Relaxed structures from a DFT study of Ag on Sn's site in Zn2SnO4 (P4122)

They can include metastable forms and reference structures, such as a clean host or a free molecule. Learned potentials proposed many of the starting structures, and made any amorphous part.

A periodic cell (AgO64Sn15Zn32, charge -3), relaxed in r2SCAN:
112
Lattice="6.133 6.133 -8.6148 6.133 -6.133 -8.6148 -6.133 6.133 -8.6148" pbc="T T T"
Zn 4.764 6.142 -23.71
O 6.058 4.559 -23.606
O 4.551 3.224 -21.632
O 4.557 6.083 -21.595
O 7.708 3.205 -21.452
Zn 6.126 4.767 -21.538
O 2.943 4.577 -19.466
O 6.206 4.59 -19.461
O 6.191 1.572 -19.385
Sn 7.558 3.072 -19.379
O 9.049 1.589 -19.31
O 2.933 7.707 -19.299
Zn 4.586 4.551 -18.295
O 7.721 0.084 -17.303
Zn 6.019 1.389 -17.268
O 7.745 2.958 -17.328
O 1.331 3.053 -17.336
O 1.556 6.203 -17.281
O 1.573 9.019 -17.324
O 10.679 0.086 -17.161
Ag 3.07 1.252 -17.239
Zn 0.118 1.387 -17.197
Sn 9.198 1.456 -17.234
O 4.576 6.199 -17.183
Sn 3.069 7.55 -17.229
O 4.799 3.052 -17.13
Zn 1.545 4.552 -16.171
Zn 1.541 10.701 -16.163
Zn 7.651 4.563 -16.143
O 9.35 1.589 -15.157
O 3.197 7.705 -15.161
Zn 4.696 0.033 -15.124
O -0.059 1.573 -15.08
O 6.105 1.577 -15.112
Sn 4.676 3.042 -15.122
Sn -1.424 3.075 -15.082
Zn -1.393 6.143 -15.073
Zn 4.757 6.116 -15.081
O -0.073 7.711 -15.128
Sn -1.453 9.213 -15.076
O 6.085 -1.598 -14.961
O 9.318 -1.569 -14.998
O -0.073 4.592 -15.002
O 3.187 4.576 -14.998
O 6.068 4.574 -14.99
O 3.319 1.562 -14.865
Zn 1.606 1.565 -14.021
Zn 7.688 1.563 -14.015
Zn 1.557 7.695 -13.999
O 4.519 -2.949 -13.015
O -1.578 3.205 -13.011
O 4.585 3.256 -12.993
O -1.566 6.067 -12.991
O 4.547 6.1 -12.988
O 7.68 -2.876 -12.858
Sn 3.07 -1.432 -12.923
Zn 6.144 -1.376 -12.92
Sn 9.185 -1.427 -12.918
O 1.564 -0.065 -12.858
O 4.583 -0.096 -12.933
O 7.718 -0.031 -12.861
Sn 3.079 4.703 -12.931
Zn 0.005 4.766 -12.924
Zn 6.12 4.753 -12.928
O 1.575 6.082 -12.869
O 1.58 3.223 -12.832
O 7.742 3.184 -12.839
Zn 4.585 1.577 -11.914
Zn -1.559 1.563 -11.848
Zn -1.607 7.698 -11.829
O -3.322 7.695 -10.991
O 2.933 -1.578 -10.85
O 6.195 -1.558 -10.861
O -3.171 4.516 -10.863
O 6.178 4.537 -10.887
O 0.076 4.558 -10.859
O 2.946 4.564 -10.851
Zn 1.394 0.008 -10.776
Zn 7.507 -0.016 -10.769
Sn 1.453 3.077 -10.772
Sn 7.565 3.074 -10.778
Zn 1.369 6.142 -10.753
O 6.16 -4.557 -10.74
Sn 7.588 -3.09 -10.729
O 0.072 1.575 -10.722
O 2.942 1.588 -10.689
O 6.19 1.565 -10.728
Zn 4.615 -1.57 -9.705
Zn -1.543 4.57 -9.689
Zn 4.63 4.632 -9.691
O -4.875 5.949 -8.773
O 1.569 0.069 -8.668
O 1.578 2.943 -8.701
O 4.562 0.07 -8.566
Zn -0.001 1.383 -8.611
Sn 3.065 1.447 -8.62
Zn 6.131 1.386 -8.623
O 4.519 -3.175 -8.519
O -1.572 2.886 -8.531
O 4.553 2.943 -8.533
O -1.251 5.948 -8.464
Zn 1.5 4.63 -7.542
O -0.057 1.563 -6.507
O 3.192 1.589 -6.548
Sn -1.434 3.068 -6.465
O 3.198 -1.577 -6.383
O -2.962 4.514 -6.37
Zn 1.546 1.577 -5.323
Sn 3.059 -1.434 -4.309
O 1.547 -0.096 -4.305
Zn -1.556 1.563 -3.223
Zn 1.433 0.031 -2.117

A periodic cell (AgO64Sn15Zn32, charge -1, atomic moments summing to 1.9 μB), relaxed in r2SCAN:
112
Lattice="6.133 6.133 -8.6148 6.133 -6.133 -8.6148 -6.133 6.133 -8.6148" pbc="T T T"
Zn 4.757 6.137 -23.697
O 6.07 4.566 -23.632
O 4.559 3.21 -21.625
O 4.562 6.074 -21.592
O 7.709 3.205 -21.454
Zn 6.134 4.761 -21.539
O 2.935 4.56 -19.472
O 2.884 1.557 -19.404
O 6.196 1.567 -19.35
Sn 7.563 3.07 -19.385
O 6.198 4.577 -19.447
O 9.056 1.579 -19.302
O 2.929 7.705 -19.303
Zn 4.579 4.565 -18.304
O 7.699 0.07 -17.29
O 7.723 2.934 -17.323
O 1.47 2.982 -17.327
O 1.565 6.197 -17.282
O 1.575 9.053 -17.316
O 10.7 0.068 -17.177
Zn 0.048 1.383 -17.222
Ag 3.066 1.446 -17.233
Zn 6.085 1.385 -17.243
Sn 9.201 1.438 -17.231
O 4.565 6.198 -17.183
Sn 3.064 7.567 -17.234
O 4.642 -0.009 -17.146
O 4.662 2.983 -17.138
Zn 1.551 4.565 -16.161
Zn 7.677 4.566 -16.15
O 9.341 1.578 -15.16
O 3.204 7.706 -15.164
Zn 4.718 0.012 -15.1
O -0.064 1.567 -15.115
O 3.248 1.558 -15.061
O 6.086 1.565 -15.12
Sn -1.432 3.068 -15.082
Sn 4.693 3.056 -15.093
Zn -1.383 6.136 -15.076
Zn 4.753 6.123 -15.082
O -0.065 7.703 -15.131
Sn -1.442 9.205 -15.072
O 6.072 -1.568 -15.015
O 9.332 -1.573 -14.999
O -0.068 4.576 -15.016
O 3.196 4.56 -14.994
O 6.072 4.569 -15.009
Zn 1.576 1.562 -14.019
Zn 7.688 1.561 -14.004
Zn 1.558 7.693 -14.003
O 4.548 -2.932 -13.011
O 4.569 -0.068 -12.964
O -1.577 3.204 -13.012
O 4.562 3.216 -13.006
O -1.57 6.075 -12.981
O 4.555 6.079 -12.981
Sn 3.068 -1.437 -12.92
Zn 6.137 -1.374 -12.926
Sn 9.199 -1.442 -12.925
O 1.57 -0.058 -12.87
O 7.71 -0.055 -12.869
Sn 3.066 4.692 -12.927
Zn -0.002 4.761 -12.923
Zn 6.127 4.761 -12.921
O 1.569 6.075 -12.873
O 7.703 -2.918 -12.844
O 1.573 3.211 -12.84
O 7.717 3.202 -12.836
Zn 4.581 1.564 -11.86
Zn -1.557 1.559 -11.847
Zn -1.576 7.695 -11.832
O 2.93 -1.577 -10.852
O -3.194 4.534 -10.866
O 2.932 4.56 -10.853
Sn 7.572 -3.077 -10.757
O 6.193 -1.565 -10.839
Zn 1.381 0.003 -10.774
Zn 7.511 -0.011 -10.768
Sn 1.44 3.072 -10.778
Sn 7.566 3.065 -10.77
O 0.061 4.564 -10.831
O 6.193 4.564 -10.834
Zn 1.373 6.136 -10.769
O 6.18 -4.569 -10.73
O 0.065 1.57 -10.718
O 2.932 1.581 -10.686
O 6.193 1.563 -10.717
Zn 4.587 -1.566 -9.7
Zn -1.566 4.584 -9.692
Zn 4.584 4.586 -9.692
O 1.568 0.059 -8.669
O 1.578 2.93 -8.707
O -4.642 6.123 -8.705
O 4.564 0.06 -8.566
Zn -0.001 1.376 -8.617
Sn 3.066 1.435 -8.618
Zn 6.133 1.376 -8.617
O 4.543 -3.199 -8.529
O -1.576 2.918 -8.532
O 4.554 2.929 -8.529
Zn -4.569 4.586 -7.541
Zn 1.547 4.588 -7.544
O 3.201 1.581 -6.551
O -0.062 1.564 -6.518
Sn -1.434 3.067 -6.462
O 3.202 -1.579 -6.384
O -2.94 4.535 -6.37
Zn 1.552 1.563 -5.377
Sn 3.066 -1.437 -4.316
O 1.564 -0.068 -4.272
Zn -1.556 1.559 -3.229
Zn 1.415 0.012 -2.136

A periodic cell (AgO64Sn15Zn32, charge +1), relaxed in r2SCAN:
112
Lattice="6.133 6.133 -8.6148 6.133 -6.133 -8.6148 -6.133 6.133 -8.6148" pbc="T T T"
Zn 4.746 6.133 -23.687
O 6.08 4.577 -23.647
O 4.559 3.207 -21.625
O 4.565 6.073 -21.588
O 7.709 3.21 -21.453
Sn 3.068 4.699 -21.536
Zn 6.134 4.763 -21.539
O 2.924 4.538 -19.464
Sn 7.571 3.063 -19.384
O 6.194 4.565 -19.437
O 2.931 1.541 -19.273
O 6.194 1.562 -19.323
O 9.064 1.576 -19.3
O 2.923 7.708 -19.301
Zn 4.571 4.594 -18.326
O 1.6 0.094 -17.296
O 7.693 0.057 -17.28
O 1.578 2.92 -17.305
O 7.699 2.923 -17.312
O 1.569 6.191 -17.287
O 1.581 9.071 -17.321
O 4.529 0.096 -17.173
O 10.704 0.056 -17.183
Zn 6.14 1.375 -17.23
Sn 9.2 1.435 -17.234
Ag 3.063 1.494 -17.237
O 4.551 2.919 -17.161
O 4.561 6.191 -17.178
Sn 3.065 7.573 -17.233
Zn 1.562 4.595 -16.138
O 3.203 1.546 -15.195
O 9.333 1.575 -15.166
O 3.209 7.709 -15.164
Zn 4.742 -0.008 -15.076
O -0.063 1.563 -15.141
O 6.062 1.56 -15.139
Sn -1.44 3.063 -15.079
Sn 4.708 3.066 -15.078
Zn -1.381 6.139 -15.079
Zn 4.75 6.136 -15.08
O -0.055 7.697 -15.135
Sn -1.423 9.199 -15.085
O 3.204 -1.576 -14.999
O 6.064 -1.556 -15.035
O 9.344 -1.581 -14.991
O 3.207 4.538 -14.998
O -0.061 4.566 -15.027
O 6.069 4.566 -15.034
Zn 1.536 1.562 -14.006
Zn 7.686 1.555 -14.003
Zn 1.56 7.695 -14.005
O 4.569 -2.923 -13.005
O 4.559 -0.051 -12.988
O -1.577 3.208 -13.011
O 4.547 3.191 -13.02
O -1.573 6.077 -12.969
O 4.567 6.063 -12.979
Sn 3.07 -1.441 -12.928
Zn 6.13 -1.372 -12.923
O 1.573 -0.056 -12.882
O 7.697 -0.067 -12.872
Sn 3.062 4.693 -12.924
Zn -0.003 4.763 -12.923
Zn 6.135 4.756 -12.926
O 1.567 6.074 -12.877
O 7.72 -2.94 -12.832
O 1.57 3.206 -12.845
O 7.697 3.211 -12.845
Zn -1.56 1.56 -11.844
Zn 4.57 1.555 -11.835
Zn -1.537 7.696 -11.847
O 2.925 -1.574 -10.858
O -3.204 4.555 -10.85
O 2.923 4.557 -10.857
Sn 7.562 -3.072 -10.775
O 6.198 -1.571 -10.813
Zn 1.38 0.005 -10.772
Zn 7.515 0.002 -10.77
Sn 1.429 3.069 -10.771
Sn 7.565 3.065 -10.778
O 0.052 4.575 -10.816
O 6.199 4.577 -10.814
Zn 1.385 6.133 -10.777
O 6.203 -4.574 -10.708
O 0.057 1.566 -10.714
O 2.922 1.578 -10.689
O 6.191 1.564 -10.716
Zn 4.567 -1.553 -9.695
Zn -1.572 4.578 -9.696
Zn 4.567 4.564 -9.698
O 1.57 0.059 -8.671
O 1.573 2.928 -8.701
Zn 6.123 -4.758 -8.616
O 4.562 0.058 -8.564
Zn 0.001 1.37 -8.617
Sn 3.066 1.439 -8.622
Zn 6.13 1.371 -8.617
O 4.566 -3.209 -8.536
O -1.582 2.937 -8.528
O 4.557 2.926 -8.535
Zn 1.565 -1.551 -7.54
Zn -4.562 4.58 -7.539
Zn 1.565 4.565 -7.535
O -0.059 1.566 -6.519
O 3.208 1.579 -6.55
Sn -1.434 3.065 -6.458
O 3.207 -1.574 -6.377
Zn 1.562 1.556 -5.399
Sn 3.062 -1.44 -4.307
O 1.571 -0.052 -4.248
Zn -1.553 1.552 -3.231
Zn 1.388 -0.009 -2.161

A periodic cell (AgO64Sn15Zn32, charge -2, atomic moments summing to 0.9 μB), relaxed in r2SCAN:
112
Lattice="6.133 6.133 -8.6148 6.133 -6.133 -8.6148 -6.133 6.133 -8.6148" pbc="T T T"
Zn 4.77 6.141 -23.703
O 6.072 4.566 -23.638
O 4.566 3.23 -21.646
O 4.565 6.08 -21.598
Zn 6.128 4.756 -21.538
O 7.702 3.2 -21.445
O 2.939 4.565 -19.48
O 6.181 1.568 -19.356
Sn 7.556 3.065 -19.377
O 6.188 4.572 -19.437
O 9.047 1.575 -19.301
O 2.932 7.705 -19.299
Zn 4.565 4.532 -18.285
O 7.701 0.075 -17.292
O 7.72 2.937 -17.32
O 1.464 2.971 -17.347
O 1.565 6.191 -17.281
O 1.578 9.043 -17.321
O 10.696 0.075 -17.174
Zn 0.077 1.374 -17.229
Ag 3.067 1.397 -17.233
Zn 6.054 1.373 -17.236
Sn 9.199 1.449 -17.232
O 4.566 6.19 -17.183
Sn 3.066 7.559 -17.232
O 4.663 -0.049 -17.117
O 4.665 2.971 -17.119
Zn 1.565 4.532 -16.182
Zn 7.665 4.562 -16.145
O 9.351 1.576 -15.164
O 3.2 7.704 -15.165
Zn 4.679 0.041 -15.084
O -0.049 1.569 -15.109
O 6.105 1.565 -15.116
Sn 4.675 3.03 -15.078
Sn -1.425 3.066 -15.088
Zn -1.374 6.133 -15.086
Zn 4.754 6.115 -15.08
O -0.062 7.707 -15.135
Sn -1.439 9.211 -15.088
O 3.178 -1.604 -14.972
O 6.055 -1.557 -15.011
O 9.331 -1.564 -15.009
O -0.056 4.573 -15.027
O 3.192 4.564 -14.986
O 6.058 4.559 -15.014
O 3.309 1.56 -14.831
Zn 1.588 1.561 -13.994
Zn 7.695 1.566 -14.008
Zn 1.56 7.695 -14.001
O 4.534 -2.94 -13.012
O -1.57 3.199 -13.019
O 4.596 3.269 -12.966
O -1.555 6.061 -13.006
O 4.548 6.095 -12.984
O 7.669 -2.864 -12.884
Sn 3.065 -1.441 -12.909
Zn 6.141 -1.371 -12.926
Sn 9.193 -1.429 -12.93
O 4.581 -0.097 -12.908
O 7.717 -0.037 -12.866
Sn 3.072 4.703 -12.921
Zn 0.004 4.756 -12.924
Zn 6.124 4.763 -12.922
O 1.567 6.08 -12.867
O 1.555 -0.072 -12.845
O 1.566 3.229 -12.819
O 7.731 3.195 -12.838
Zn 4.581 1.582 -11.888
Zn -1.589 7.695 -11.857
Zn -1.56 1.561 -11.848
O -3.309 7.693 -11.02
O -3.178 4.529 -10.88
Sn 7.589 -3.104 -10.771
O 2.924 -1.584 -10.84
O 6.206 -1.574 -10.835
Zn 1.374 -0.002 -10.765
Zn 7.51 -0.016 -10.77
Sn 1.438 3.077 -10.763
Sn 7.573 3.073 -10.776
O 0.06 4.565 -10.827
O 2.933 4.568 -10.842
O 6.211 4.576 -10.837
Zn 1.361 6.141 -10.762
O 6.161 -4.57 -10.734
O 0.062 1.572 -10.714
O 2.931 1.587 -10.686
O 6.196 1.569 -10.72
Zn 4.599 -1.571 -9.706
Zn -1.566 4.588 -9.684
Zn 4.607 4.605 -9.699
O 1.567 0.064 -8.665
O 1.577 2.934 -8.696
O -4.662 6.087 -8.732
O 4.565 0.064 -8.571
Zn -0.005 1.375 -8.611
Sn 3.067 1.439 -8.617
Zn 6.137 1.377 -8.623
O 4.544 -3.196 -8.53
O -1.578 2.908 -8.529
O 4.555 2.935 -8.54
Zn -4.568 4.589 -7.552
Zn 1.522 4.605 -7.538
O -0.065 1.569 -6.514
O 3.201 1.588 -6.549
Sn -1.443 3.073 -6.458
O 3.207 -1.584 -6.397
Zn 1.551 1.582 -5.349
Sn 3.068 -1.44 -4.33
O 1.551 -0.096 -4.327
Zn -1.562 1.565 -3.225
Zn 1.454 0.041 -2.15

A periodic cell (AgO64Sn15Zn32, atomic moments summing to 0.9 μB), relaxed in r2SCAN:
112
Lattice="6.133 6.133 -8.6148 6.133 -6.133 -8.6148 -6.133 6.133 -8.6148" pbc="T T T"
Zn 4.758 6.138 -23.694
O 4.569 3.215 -21.637
O 4.568 6.077 -21.595
Zn 6.132 4.758 -21.54
O 7.706 3.205 -21.449
O 2.931 4.548 -19.48
Sn 7.562 3.064 -19.381
O 6.187 4.563 -19.43
O 6.188 1.564 -19.331
O 9.056 1.575 -19.3
O 2.928 7.707 -19.302
Zn 4.561 4.571 -18.314
O 1.594 0.076 -17.305
O 7.692 0.061 -17.281
O 1.577 2.917 -17.322
O 7.703 2.924 -17.313
O 1.572 6.189 -17.284
O 1.582 9.069 -17.32
O 4.541 0.075 -17.16
O 10.706 0.062 -17.185
Zn 0.012 1.376 -17.236
Zn 6.121 1.376 -17.228
Sn 9.199 1.435 -17.233
Ag 3.067 1.47 -17.234
O 4.559 6.189 -17.18
Sn 3.066 7.574 -17.232
O 4.553 2.917 -17.144
Zn 1.571 4.57 -16.152
Zn 7.684 4.571 -16.15
O 9.341 1.575 -15.166
O 3.204 7.708 -15.163
Zn 4.715 0.017 -15.067
O -0.056 1.565 -15.134
O 6.078 1.564 -15.133
Sn 4.686 3.048 -15.061
Sn -1.43 3.065 -15.084
Zn -1.372 6.134 -15.086
Zn 4.748 6.125 -15.08
O -0.056 7.702 -15.139
Sn -1.427 9.205 -15.091
O 3.198 -1.582 -14.984
O 9.344 -1.571 -15.004
O 6.053 -1.549 -15.036
O 3.242 1.552 -15.026
O 3.201 4.547 -14.986
O -0.055 4.564 -15.035
O 6.056 4.555 -15.034
O -0.049 10.709 -15.042
Zn 1.553 1.556 -13.995
Zn 7.69 1.56 -14.006
Zn 1.559 7.694 -14.004
O 4.556 -2.928 -13.008
O -1.575 3.204 -13.016
O 4.564 3.22 -12.985
O -1.563 6.067 -12.993
O 4.559 6.075 -12.978
O 7.7 -2.911 -12.864
Sn 3.065 -1.438 -12.914
Zn 6.135 -1.372 -12.925
Sn 9.203 -1.434 -12.935
O 1.562 -0.066 -12.858
O 4.569 -0.069 -12.948
O 7.706 -0.057 -12.873
Sn 3.061 4.699 -12.917
Zn 0 4.758 -12.924
Zn 6.129 4.759 -12.923
O 1.564 6.077 -12.871
O 1.563 3.214 -12.829
O 7.708 3.206 -12.841
Zn -1.554 7.689 -11.857
Zn -1.558 1.559 -11.845
Zn 4.572 1.56 -11.837
O -3.198 4.551 -10.867
Sn 7.578 -3.085 -10.789
O 2.923 -1.582 -10.847
O 6.207 -1.578 -10.815
Zn 1.37 0 -10.764
Zn 7.516 -0.008 -10.771
Sn 1.426 3.072 -10.76
Sn 7.57 3.067 -10.772
O 0.048 4.575 -10.809
O 2.922 4.562 -10.848
O 6.212 4.585 -10.813
Zn 1.374 6.137 -10.772
O -3.244 7.685 -10.827
O 6.188 -4.571 -10.717
O 0.055 1.569 -10.709
O 2.92 1.581 -10.684
O 6.197 1.565 -10.713
Zn 4.579 -1.563 -9.7
Zn -1.58 4.592 -9.688
Zn 4.578 4.574 -9.701
O 1.568 0.059 -8.665
O 1.573 2.928 -8.695
O 4.563 0.058 -8.57
Zn -0.003 1.371 -8.614
Sn 3.066 1.438 -8.617
Zn 6.135 1.371 -8.619
O 4.562 -3.211 -8.537
O -1.582 2.936 -8.53
O 4.559 2.928 -8.541
Zn -4.552 4.592 -7.547
Zn 1.553 4.575 -7.533
O 3.211 1.581 -6.551
O -0.065 1.565 -6.52
Sn -1.438 3.066 -6.462
O 3.208 -1.582 -6.389
Zn 1.56 1.562 -5.396
Sn 3.067 -1.438 -4.322
O 1.562 -0.07 -4.287
Zn -1.557 1.558 -3.229
Zn 1.418 0.016 -2.169

A periodic cell (AgO160Sn39Zn80, charge -1, atomic moments summing to 1.9 μB), relaxed in r2SCAN:
280
Lattice="6.133 12.266 -8.6148 6.133 12.266 8.6148 12.266 -6.133 -8.6148" pbc="T T T"
Zn 17.031 6.133 -15.079
O 18.335 7.699 -15.102
O 16.817 3.201 -13.003
O 16.83 6.07 -12.971
O 16.817 9.34 -13.001
Sn 15.332 4.698 -12.924
O 13.831 6.072 -12.87
Zn 18.399 10.89 -12.919
O 13.845 9.332 -12.841
O 19.97 9.34 -12.832
Zn 16.845 7.694 -11.852
O 15.189 4.556 -10.853
O 15.191 10.686 -10.853
Zn 13.643 -0.01 -10.763
Sn 13.698 3.063 -10.772
O 12.325 4.565 -10.823
Zn 13.642 6.131 -10.769
Sn 13.696 9.197 -10.77
Sn 19.831 9.199 -10.769
O 12.322 10.69 -10.833
O 18.457 10.702 -10.816
Zn 19.778 12.266 -10.767
O 12.325 1.565 -10.716
O 15.195 1.583 -10.686
O 12.325 7.693 -10.717
O 15.194 7.711 -10.686
O 18.455 7.699 -10.71
O 18.461 13.835 -10.715
O 21.331 13.846 -10.684
Zn 10.705 4.575 -9.697
Zn 16.836 4.58 -9.696
Zn 10.699 10.718 -9.692
Zn 16.834 10.715 -9.696
O 13.738 -3.154 -8.702
O 13.831 0.072 -8.664
O 13.843 2.932 -8.701
O 13.831 6.195 -8.669
O 7.711 9.044 -8.697
O 13.842 9.063 -8.699
O 7.628 12.255 -8.702
O 13.827 12.33 -8.674
O 19.968 12.329 -8.666
O 19.978 15.194 -8.698
Zn 12.323 -4.743 -8.591
O 10.702 0.058 -8.561
Zn 12.267 1.375 -8.614
Sn 15.334 1.436 -8.616
O 10.702 6.185 -8.561
O 16.829 6.195 -8.561
Zn 12.263 7.512 -8.613
Zn 18.399 7.511 -8.611
Sn 9.202 7.561 -8.616
Sn 15.33 7.571 -8.616
O 16.83 12.329 -8.562
Zn 18.397 13.643 -8.616
Zn 12.211 13.651 -8.625
Sn 15.322 13.7 -8.614
Sn 21.471 13.703 -8.616
O 10.689 2.928 -8.531
O 10.691 9.047 -8.532
O 16.819 9.064 -8.533
O 10.771 12.253 -8.522
O 16.822 15.193 -8.534
Zn 13.819 -1.567 -7.548
Zn 7.687 4.568 -7.543
Zn 13.821 4.574 -7.542
Zn 7.697 10.714 -7.542
Zn 13.805 10.72 -7.539
Zn 19.956 10.708 -7.539
Zn 19.958 16.84 -7.541
O 9.34 -4.556 -6.542
Sn 10.837 -3.064 -6.459
Zn 10.89 0 -6.459
O 9.34 1.576 -6.546
O 12.207 1.569 -6.512
O 15.471 1.582 -6.545
Sn 10.833 3.066 -6.461
Zn 10.889 6.133 -6.459
Zn 17.023 6.135 -6.46
O 6.074 7.695 -6.512
O 9.344 7.699 -6.543
O 12.206 7.696 -6.512
O 15.47 7.71 -6.547
O 18.339 7.704 -6.514
Sn 4.703 9.2 -6.46
Sn 10.832 9.202 -6.461
Sn 16.963 9.203 -6.463
Zn 10.848 12.279 -6.476
Zn 17.02 12.267 -6.461
O 12.218 13.829 -6.501
O 15.477 13.842 -6.543
O 18.342 13.834 -6.516
O 21.608 13.845 -6.545
Sn 10.822 15.318 -6.477
Sn 16.965 15.332 -6.465
Zn 17.02 18.395 -6.461
O 9.335 -1.578 -6.376
O 12.203 -1.557 -6.394
O 9.337 4.551 -6.379
O 12.207 4.566 -6.407
O 15.468 4.555 -6.379
O 6.075 10.693 -6.394
O 9.323 10.661 -6.364
O 12.205 10.696 -6.39
O 15.464 10.688 -6.379
O 18.337 10.703 -6.41
O 9.379 13.82 -6.443
O 12.206 16.834 -6.39
O 15.469 16.819 -6.379
O 18.34 16.832 -6.409
O 21.602 16.818 -6.377
Zn 7.691 1.552 -5.387
Zn 13.828 1.552 -5.388
Zn 7.697 7.688 -5.391
Zn 13.826 7.69 -5.388
Zn 7.71 13.818 -5.397
Zn 13.822 13.817 -5.391
Zn 19.961 13.818 -5.389
Zn 19.963 19.953 -5.392
O 10.698 -0.058 -4.356
O 4.56 3.205 -4.393
O 10.69 3.206 -4.392
O 16.82 3.206 -4.393
O 4.565 6.073 -4.364
O 10.699 6.068 -4.359
O 16.827 6.075 -4.368
O 10.686 9.329 -4.387
O 16.815 9.337 -4.397
O 16.835 12.205 -4.363
O 10.696 15.485 -4.385
O 16.824 15.472 -4.393
O 10.695 18.343 -4.357
O 16.831 18.335 -4.36
Zn 6.131 -1.377 -4.308
Sn 9.198 -1.433 -4.307
O 7.699 -0.062 -4.255
Sn 9.196 4.697 -4.308
Sn 15.333 4.7 -4.307
Zn 6.131 4.754 -4.307
Zn 12.266 4.755 -4.306
O 7.7 6.073 -4.257
O 13.831 6.072 -4.255
Sn 9.198 10.828 -4.302
Sn 15.334 10.831 -4.306
Zn 6.133 10.888 -4.305
Zn 12.266 10.893 -4.311
Zn 18.405 10.883 -4.304
O 10.702 12.192 -4.339
O 19.97 12.211 -4.255
Sn 9.198 16.962 -4.311
Zn 12.261 17.016 -4.31
Sn 15.329 16.962 -4.309
Zn 18.398 17.022 -4.308
O 13.831 18.336 -4.252
O 13.833 -0.057 -4.248
O 7.715 3.201 -4.228
O 13.845 3.204 -4.224
O 7.71 9.329 -4.218
O 13.845 9.334 -4.221
O 19.967 9.35 -4.226
O 7.696 12.201 -4.242
O 13.839 12.206 -4.246
O 13.852 15.464 -4.22
O 19.975 15.47 -4.226
Zn 4.555 1.551 -3.213
Zn 10.708 1.56 -3.23
Zn 4.576 7.687 -3.231
Zn 10.711 7.69 -3.233
Zn 16.852 7.692 -3.231
Zn 10.71 13.831 -3.245
Zn 16.845 13.823 -3.237
Zn 10.714 19.96 -3.236
Zn 16.841 19.958 -3.235
O 2.887 1.554 -2.165
Sn 7.56 3.063 -2.155
Sn 13.704 3.068 -2.153
O 2.931 4.564 -2.234
O 6.196 4.572 -2.218
O 9.061 4.553 -2.24
O 12.329 4.567 -2.206
O 15.2 4.555 -2.235
Zn 7.508 6.13 -2.153
Zn 13.65 6.134 -2.152
Sn 7.563 9.196 -2.152
Sn 13.703 9.195 -2.153
O 6.19 10.697 -2.203
O 9.058 10.681 -2.23
O 12.329 10.695 -2.203
O 15.197 10.685 -2.235
O 18.459 10.702 -2.222
Zn 7.509 12.265 -2.154
Zn 13.643 12.263 -2.154
Sn 13.699 15.327 -2.155
O 9.058 16.825 -2.235
O 12.328 16.831 -2.204
O 15.194 16.817 -2.237
Zn 13.642 18.398 -2.155
Sn 13.702 21.465 -2.152
Zn 7.498 -0.005 -2.147
O 6.195 1.561 -2.119
O 9.063 1.578 -2.073
O 6.191 7.697 -2.097
O 9.061 7.706 -2.069
O 12.326 7.695 -2.099
O 15.194 7.707 -2.073
O 18.447 7.696 -2.107
Sn 19.842 9.184 -2.133
O 9.062 13.845 -2.068
O 12.324 13.83 -2.099
O 15.199 13.842 -2.07
O 12.326 19.963 -2.099
O 15.194 19.966 -2.073
Zn 4.578 4.565 -1.068
Zn 10.704 4.574 -1.083
Zn 16.862 4.59 -1.074
Zn 10.707 10.709 -1.082
Zn 16.857 10.701 -1.078
Zn 10.705 16.844 -1.083
O 7.724 2.934 -0.091
O 7.701 6.189 -0.051
O 13.84 6.193 -0.053
O 7.71 9.055 -0.082
O 13.844 9.054 -0.082
O 7.698 12.325 -0.053
O 13.833 12.323 -0.054
O 7.71 15.195 -0.084
O 13.846 15.189 -0.085
O 13.835 18.451 -0.053
Ag 3.067 1.442 0.003
Zn 6.134 7.506 0.003
Zn 12.272 7.505 0
Sn 9.201 7.561 -0.001
Sn 15.347 7.566 -0.003
Zn 12.266 13.641 -0.001
Sn 9.199 13.7 0.001
Sn 15.335 13.695 -0.002
Zn 12.271 19.775 0.002
O 4.662 2.98 0.092
O 4.568 6.203 0.051
O 10.703 6.189 0.053
O 16.842 6.197 0.063
O 4.553 9.068 0.083
O 10.689 9.057 0.081
O 16.81 9.07 0.093
O 10.699 12.324 0.054
O 10.687 15.196 0.085
O 10.702 18.459 0.052
O 10.691 21.331 0.085
Zn 7.674 4.565 1.076
Zn 7.686 10.704 1.073
Zn 13.824 10.701 1.07
O 6.072 7.697 2.101
O 9.341 7.705 2.068
O 12.207 7.694 2.099
O 9.335 13.844 2.07
O 12.208 13.831 2.095
O 3.199 4.563 2.238
Zn 4.752 6.123 2.15
Sn 4.7 9.199 2.154
Sn 10.835 9.198 2.151
O 6.071 10.699 2.205
O 9.337 10.68 2.23
O 12.208 10.697 2.203
Zn 10.887 12.265 2.155
Sn 10.83 15.33 2.157
O 9.337 16.823 2.238
O 12.207 16.83 2.205
Zn 10.887 18.396 2.155
Zn 7.692 7.684 3.226
Zn 7.688 13.83 3.247
O 10.688 9.331 4.217
O 10.701 12.2 4.245
Sn 9.197 10.829 4.301
Zn 6.132 10.895 4.314
O 7.695 12.194 4.344
Sn 9.199 16.96 4.314
O 7.712 9.327 4.387
O 6.196 10.695 6.393
O 9.074 10.663 6.365
Zn 7.552 12.28 6.482
